Relaxed structures from a DFT study of the aqueous equilibrium [Cu(NH2OH)(H2O)5]²⁺ ⇌ [Cu(NH2OH)(OH)(H2O)3]⁺ + H2O + H⁺; ligand, in any protonation state: hydroxylamine

They can include metastable forms and fragments. Learned potentials proposed many of the starting structures.

A dissolved species (1 Cu, 13 H, 1 N and 6 O atoms, charge +2, doublet), relaxed in B3LYP-D4 in a continuum of water:
21
pbc="F F F"
Cu -0.223 -0.181 0.018
N 0.514 1.619 0.526
O 1.916 1.745 0.432
H 0.094 2.352 -0.058
H 0.264 1.823 1.5
O 1.937 -0.631 -0.825
O -2.231 0.4 0.932
O -0.995 -1.98 -0.459
O -0.772 0.44 -1.892
O 0.409 -1.04 1.802
H 2.201 0.941 -0.067
H 2.048 -0.697 -1.788
H 2.418 -1.388 -0.453
H -2.533 1.307 0.766
H -2.949 -0.165 0.603
H -0.962 -2.185 -1.408
H -0.559 -2.723 -0.009
H -1.612 0.93 -1.895
H -0.134 1.022 -2.338
H 1.317 -0.808 2.06
H -0.147 -0.781 2.556

A dissolved species (1 Cu, 11 H, 1 N and 5 O atoms, charge +2, doublet), relaxed in B3LYP-D4 in a continuum of water:
18
pbc="F F F"
Cu 0.073 0.3 -0.387
N 1.2 -1.242 0.247
O 1.649 -1.029 1.565
H 0.655 -2.114 0.217
H 2.012 -1.351 -0.375
O -1.649 -0.074 0.989
O -0.745 1.903 -1.271
O -0.49 -0.844 -1.966
O 1.113 1.541 0.823
H -1.629 1.752 -1.649
H -1.132 -1.542 -1.744
H -1.407 -0.552 1.798
H 1.534 1.008 1.526
H -0.886 -0.351 -2.705
H -2.363 -0.6 0.594
H -0.831 2.686 -0.701
H 0.57 2.21 1.275
H 2.328 -1.701 1.763

A dissolved species (1 Cu, 13 H, 1 N and 6 O atoms, charge +2, doublet), relaxed in B3LYP-D4 in a continuum of water:
21
pbc="F F F"
Cu 0.21 0.12 0.034
N -1.576 0.396 -0.843
O -2.474 -0.687 -0.719
H -2.041 1.23 -0.464
H -1.441 0.554 -1.848
O -0.404 1.195 1.709
O 1.958 -0.21 0.979
O 0.79 -1.069 -1.571
O -0.76 -1.788 1.043
O 1.125 1.96 -0.93
H 2.729 0.15 0.509
H 0.344 1.426 2.284
H 1.005 2.016 -1.891
H 0.175 -1.794 -1.773
H -0.938 -1.752 1.997
H 0.775 2.797 -0.585
H -2.058 -1.271 -0.039
H 2.154 -1.152 1.126
H -0.365 -2.659 0.88
H 1.651 -1.496 -1.426
H -0.857 2.035 1.526

A dissolved species (1 Cu, 11 H, 1 N and 5 O atoms, charge +2, doublet), relaxed in B3LYP-D4 in a continuum of water:
18
pbc="F F F"
Cu 0.001 0.287 -0.421
N 1.298 -1.161 0.099
O 1.78 -0.944 1.405
H 0.842 -2.082 0.06
H 2.091 -1.169 -0.557
O -1.587 -0.198 1.074
O -1.067 1.802 -1.208
O -0.638 -0.886 -1.942
O 1.042 1.59 0.711
H -1.93 1.926 -0.774
H -1.026 -1.737 -1.674
H -1.232 -0.473 1.935
H 1.538 1.089 1.388
H -1.312 -0.453 -2.494
H -2.176 -0.921 0.805
H -0.626 2.668 -1.163
H 0.49 2.231 1.192
H 2.512 -1.568 1.563

A dissolved species (1 Cu, 9 H, 1 N and 4 O atoms, charge +2, doublet), relaxed in B3LYP-D4 in a continuum of water:
15
pbc="F F F"
Cu -0.098 0.094 -0.492
N -0.371 -1.097 2.085
O -1.04 -0.794 0.907
H -0.433 -2.109 2.281
H 0.632 -0.838 2.024
O 0.805 0.903 -2.056
O 1.608 0.14 0.565
O -1.805 0.02 -1.523
H -0.787 -0.587 2.88
H 0.25 1.381 -2.696
H 1.559 1.485 -1.854
H 1.916 1.037 0.788
H 2.362 -0.301 0.133
H -2.593 -0.133 -0.972
H -2.005 0.799 -2.071

A dissolved species with 12 outer waters (1 Cu, 37 H, 1 N and 18 O atoms, charge +2, doublet), relaxed in B3LYP-D4 in a continuum of water:
57
pbc="F F F"
Cu -0.719 0.329 -0.855
N -2.479 1.081 -1.549
O -3.631 0.386 -1.113
H -2.594 2.06 -1.264
H -2.479 1.06 -2.575
O -0.878 1.568 0.768
O 1.021 -0.378 -0.133
O -0.554 -0.743 -2.558
O -2.131 -1.303 0.2
O 0.532 2.071 -2.061
H 1.79 -0.159 -0.725
H -0.214 1.332 1.468
H 0.175 2.348 -2.917
H -1.137 -1.549 -2.617
H -2.248 -1.242 1.178
H 0.518 2.87 -1.485
H -3.257 -0.393 -0.614
H 1.051 -1.338 0.119
H -1.928 -2.247 0.013
H 0.364 -1.06 -2.768
H -1.78 1.546 1.201
O -2.387 -1.04 2.916
H -2.925 -1.695 3.386
H -1.449 -1.213 3.177
O 0.446 3.855 0.015
H -0.005 4.713 0.034
H -0.194 3.198 0.375
O 2.846 0.639 -1.794
H 3.511 1.12 -1.252
H 2.134 1.29 -2
O 2.619 3.144 1.665
H 3.311 2.81 1.055
H 1.916 3.5 1.079
O -1.25 -3.886 -0.253
H -0.412 -3.641 0.212
H -1.645 -4.61 0.256
O -3.287 1.373 1.88
H -3.091 0.528 2.345
H -3.811 1.111 1.104
O -1.998 -2.992 -2.754
H -2.956 -2.845 -2.719
H -1.775 -3.423 -1.898
O 1.953 -1.533 -3.241
H 2.208 -2.372 -2.829
H 2.477 -0.848 -2.771
O 0.283 -1.494 3.314
H 0.601 -1.815 4.171
H 0.713 -0.619 3.174
O 4.56 2.033 -0.094
H 5.132 2.687 -0.527
H 5.171 1.458 0.396
O 0.936 -2.823 0.973
H 1.761 -3.322 1.067
H 0.737 -2.457 1.872
O 1.248 0.861 2.293
H 1.404 0.383 1.448
H 1.794 1.684 2.211

A dissolved species (1 Cu, 10 H, 1 N and 5 O atoms, charge +1, doublet), relaxed in B3LYP-D4 in a continuum of water:
17
pbc="F F F"
Cu -0.08 0.274 0.338
N 1.574 -0.8 0.893
O 1.205 -1.938 1.641
H 2.092 -1.12 0.067
H 2.221 -0.243 1.462
O -0.31 -0.711 -1.74
O 1.146 1.72 -0.437
O -1.648 1.575 0.106
O -1.097 -0.916 1.452
H 0.201 -1.801 1.702
H -0.878 -1.497 -1.7
H -0.733 -0.136 -2.398
H 1.762 1.408 -1.122
H 0.677 2.472 -0.836
H -2.478 1.191 0.437
H -1.83 1.835 -0.813
H -1.823 -1.312 0.948

A dissolved species (1 Cu, 8 H, 1 N and 4 O atoms, charge +1, doublet), relaxed in B3LYP-D4 in a continuum of water:
14
pbc="F F F"
Cu 0.246 -0.134 0.039
N -1.726 0.17 0.451
O -2.542 -0.761 -0.219
H -2.019 1.113 0.166
H -1.907 0.087 1.459
O 2.2 -0.394 -0.382
O -0.294 -1.712 -0.863
O 0.748 1.437 1.196
H 1.681 1.708 1.164
H 2.373 -1.026 -1.1
H 0.155 -1.818 -1.716
H 0.231 2.254 1.087
H 2.7 0.41 -0.605
H -1.846 -1.333 -0.676

A dissolved species (1 Cu, 12 H, 1 N and 6 O atoms, charge +1, doublet), relaxed in B3LYP-D4 in a continuum of water:
20
pbc="F F F"
Cu -0.16 -0.265 0.024
N 1.19 2.185 0.022
O 1.186 0.999 0.756
H 0.457 2.051 -0.749
H 2.116 2.362 -0.391
O -1.883 0.491 1.613
O 1.528 -1.552 -1.26
O 0.348 -1.607 1.509
O -0.573 0.967 -1.409
O -1.566 -1.647 -0.618
H 0.941 2.99 0.615
H -1.738 1.43 1.807
H -2.764 0.462 1.208
H 1.332 -1.488 -2.208
H 2.375 -1.09 -1.16
H 1.128 -2.127 1.251
H 0.597 -1.168 2.34
H -1.509 1.211 -1.379
H -1.667 -1.642 -1.584
H -1.338 -2.563 -0.386

A dissolved species (1 Cu, 6 H, 1 N and 3 O atoms, charge +1, doublet), relaxed in B3LYP-D4 in a continuum of water:
11
pbc="F F F"
Cu 0.19 -0.029 0.014
N 0.171 -1.991 0.359
O 1.309 -1.603 -0.311
H 0.357 -2.357 1.301
H -0.434 -2.613 -0.191
O 1.15 1.581 -0.717
O -1.355 0.991 0.786
H 0.589 2.302 -1.049
H -2.186 0.497 0.891
H -1.591 1.819 0.335
H 1.801 1.405 -1.417

A dissolved species (1 Cu, 12 H, 1 N and 6 O atoms, charge +1, doublet), relaxed in B3LYP-D4 in a continuum of water:
20
pbc="F F F"
Cu -0.061 0.019 -0.173
N 0.08 -0.597 1.784
O 0.277 -1.995 1.847
H 0.868 -0.146 2.262
H -0.768 -0.374 2.316
O 0.114 -1.843 -0.672
O -0.322 1.993 0.36
O -0.265 0.636 -2.138
O 2.292 0.595 -0.183
O -2.496 -0.022 -0.005
H 2.832 -0.21 -0.219
H -1.206 2.148 0.734
H -2.783 -0.863 0.385
H 0.915 -1.97 -1.202
H 0.189 1.473 -2.334
H 0.304 2.322 1.025
H 2.541 1.088 -0.981
H 0.094 -0.009 -2.769
H 0.284 -2.223 0.855
H -2.889 -0.023 -0.892

A dissolved species (1 Cu, 10 H, 1 N and 5 O atoms, charge +1, doublet), relaxed in B3LYP-D4 in a continuum of water:
17
pbc="F F F"
Cu 0.069 -0.095 0.461
N 1.617 1.264 -1.427
O 0.808 1.501 -0.308
H 2.541 1.673 -1.256
H 1.206 1.738 -2.238
O -0.553 -1.772 1.477
O 1.207 -1.213 -0.818
O -1.924 -0.087 -0.684
O -0.564 1.047 2.072
H -0.588 -1.675 2.444
H 0.002 -2.553 1.316
H 0.69 -1.767 -1.424
H 1.532 -0.41 -1.35
H -2.208 -0.973 -0.961
H -1.853 0.417 -1.51
H -0.488 1.998 1.889
H -1.494 0.907 2.318

A dissolved species (1 Cu, 8 H, 1 N and 4 O atoms, charge +1, doublet), relaxed in B3LYP-D4 in a continuum of water:
14
pbc="F F F"
Cu 0.057 -0.153 -0.209
N 1.936 -0.819 0.03
O 1.808 -0.123 -1.149
H 2.162 -1.811 -0.108
H 2.572 -0.369 0.699
O -1.342 0.438 -1.598
O 0.175 1.766 0.962
O -1.331 -0.935 1.088
H -0.962 -1.225 1.938
H -0.679 2.223 1.029
H -1.121 0.218 -2.518
H -2.235 0.082 -1.454
H 0.768 2.414 0.548
H -1.809 -1.706 0.741

A dissolved species (1 Cu, 12 H, 1 N and 6 O atoms, charge +1, doublet), relaxed in B3LYP-D4 in a continuum of water:
20
pbc="F F F"
Cu -0.204 -0.214 -0.176
N 2.08 0.691 1.151
O 1.444 -0.499 0.766
H 3.017 0.712 0.733
H 2.194 0.688 2.17
O 0.736 -0.124 -2.37
O 0.08 1.862 -0.033
O -1.996 -0.054 -1.191
O -1.563 -0.271 1.78
O -0.348 -2.32 -0.397
H -2.573 0.655 -0.862
H -0.964 -0.325 2.542
H -1.238 -2.663 -0.214
H 0.927 1.747 0.515
H 1.405 -0.817 -2.485
H -0.566 2.296 0.546
H 1.223 0.706 -2.492
H -2.054 0.553 1.919
H 0.236 -2.784 0.225
H -1.836 0.159 -2.125

A dissolved species (1 Cu, 12 H, 1 N and 6 O atoms, charge +1, doublet), relaxed in B3LYP-D4 in a continuum of water:
20
pbc="F F F"
Cu -0.062 0.016 -0.174
N 0.081 -0.603 1.783
O 0.272 -2.002 1.842
H 0.87 -0.155 2.26
H -0.766 -0.379 2.316
O 0.129 -1.843 -0.678
O -0.332 1.986 0.367
O -0.272 0.635 -2.137
O 2.291 0.602 -0.184
O -2.493 -0.042 0.005
H 2.826 -0.191 -0.345
H -1.203 2.129 0.774
H -2.777 -0.881 0.401
H 0.939 -1.963 -1.196
H 0.195 1.463 -2.337
H 0.315 2.318 1.013
H 2.517 1.197 -0.916
H 0.076 -0.019 -2.766
H 0.287 -2.226 0.85
H -2.895 -0.044 -0.877

A dissolved species with 12 outer waters (1 Cu, 36 H, 1 N and 18 O atoms, charge +1, doublet), relaxed in B3LYP-D4 in a continuum of water:
56
pbc="F F F"
Cu 0.043 -0.469 -0.531
N -0.602 -0.908 1.369
O -0.364 -2.27 1.673
H -0.118 -0.342 2.073
H -1.608 -0.735 1.472
O 0.515 -2.365 -0.65
O -0.634 1.431 -0.298
O 0.036 -0.254 -2.562
O 2.193 0.198 -0.151
O -3.655 -1.336 -0.404
H 2.755 -0.504 -0.539
H -1.613 1.402 -0.097
H -3.406 -2.052 0.226
H -0.019 -2.808 -1.327
H 0.04 0.701 -2.816
H -0.218 1.827 0.524
H 2.406 1.047 -0.623
H 0.829 -0.667 -3.015
H 0.028 -2.591 0.775
H -3.151 -1.516 -1.233
O 2.255 0.547 2.573
H 2.324 0.359 1.607
H 2.05 -0.322 2.987
O 2.611 2.586 -1.354
H 1.837 2.64 -1.952
H 2.393 3.21 -0.62
O 0.13 2.456 -2.695
H -0.298 2.354 -1.813
H -0.408 3.088 -3.195
O -2.272 -1.804 -2.766
H -1.487 -1.216 -2.83
H -2.807 -1.604 -3.549
O 0.306 2.364 2.013
H 0.959 1.697 2.347
H -0.544 2.195 2.486
O 2.158 -1.362 -3.736
H 2.643 -1.698 -2.941
H 2.736 -0.687 -4.123
O 3.047 -2.182 -1.308
H 2.105 -2.403 -1.03
H 3.605 -2.931 -1.051
O 1.923 4.221 0.778
H 1.263 3.675 1.264
H 1.446 5.024 0.519
O -2.923 -3.346 1.38
H -2.008 -3.076 1.615
H -3.416 -3.325 2.214
O -2.17 1.67 2.972
H -2.722 2.341 3.401
H -2.615 1.481 2.113
O -3.173 1.141 0.429
H -3.393 0.208 0.135
H -3.879 1.709 0.087
O 1.598 -1.962 3.645
H 2.331 -2.59 3.559
H 0.939 -2.248 2.974

A dissolved species with 12 outer waters (1 Cu, 34 H, 1 N and 17 O atoms, charge +1, doublet), relaxed in B3LYP-D4 in a continuum of water:
53
pbc="F F F"
Cu -1.258 0.054 0.086
N 0.44 -0.732 0.885
O 0.328 -2.131 1.044
H 1.252 -0.551 0.287
H 0.643 -0.323 1.803
O -0.638 -0.386 -2.118
O -0.369 1.89 0.19
O -3.026 0.943 -0.286
O -2.028 -1.737 0.287
H -0.661 -2.268 0.829
H -1.31 -1.018 -2.448
H -0.687 0.429 -2.664
H 0.488 1.908 -0.305
H -0.937 2.566 -0.257
H -3.641 0.42 -0.875
H -2.894 1.812 -0.731
H -2.783 -1.736 0.893
O 0.7 2.171 2.819
H 0.434 1.379 3.343
H 0.173 2.128 1.996
O 2.868 -2.59 -0.27
H 3.264 -2.074 0.477
H 1.972 -2.792 0.057
O 1.893 1.773 -1.333
H 2.634 2.346 -1.58
H 2.11 0.852 -1.654
O 3.746 -1.154 1.919
H 3.087 -1.51 2.55
H 3.459 -0.223 1.749
O -4.661 -0.474 -1.865
H -4.04 -1.195 -2.136
H -4.871 0.006 -2.681
O -0.272 2.169 -3.136
H 0.559 2.155 -2.609
H -0.014 2.415 -4.037
O 2.11 -0.743 -2.202
H 1.127 -0.803 -2.201
H 2.416 -1.405 -1.535
O -2.065 3.251 -1.406
H -1.497 3.033 -2.185
H -2.289 4.192 -1.465
O 0.067 -0.075 4.309
H -0.853 -0.361 4.203
H 0.607 -0.869 4.082
O 2.979 1.446 1.405
H 2.212 1.704 1.972
H 2.635 1.526 0.494
O 1.61 -2.226 3.473
H 1.094 -2.464 2.67
H 1.679 -3.037 3.999
O -2.661 -2.27 -2.199
H -2.685 -3.211 -2.426
H -2.448 -2.208 -1.216
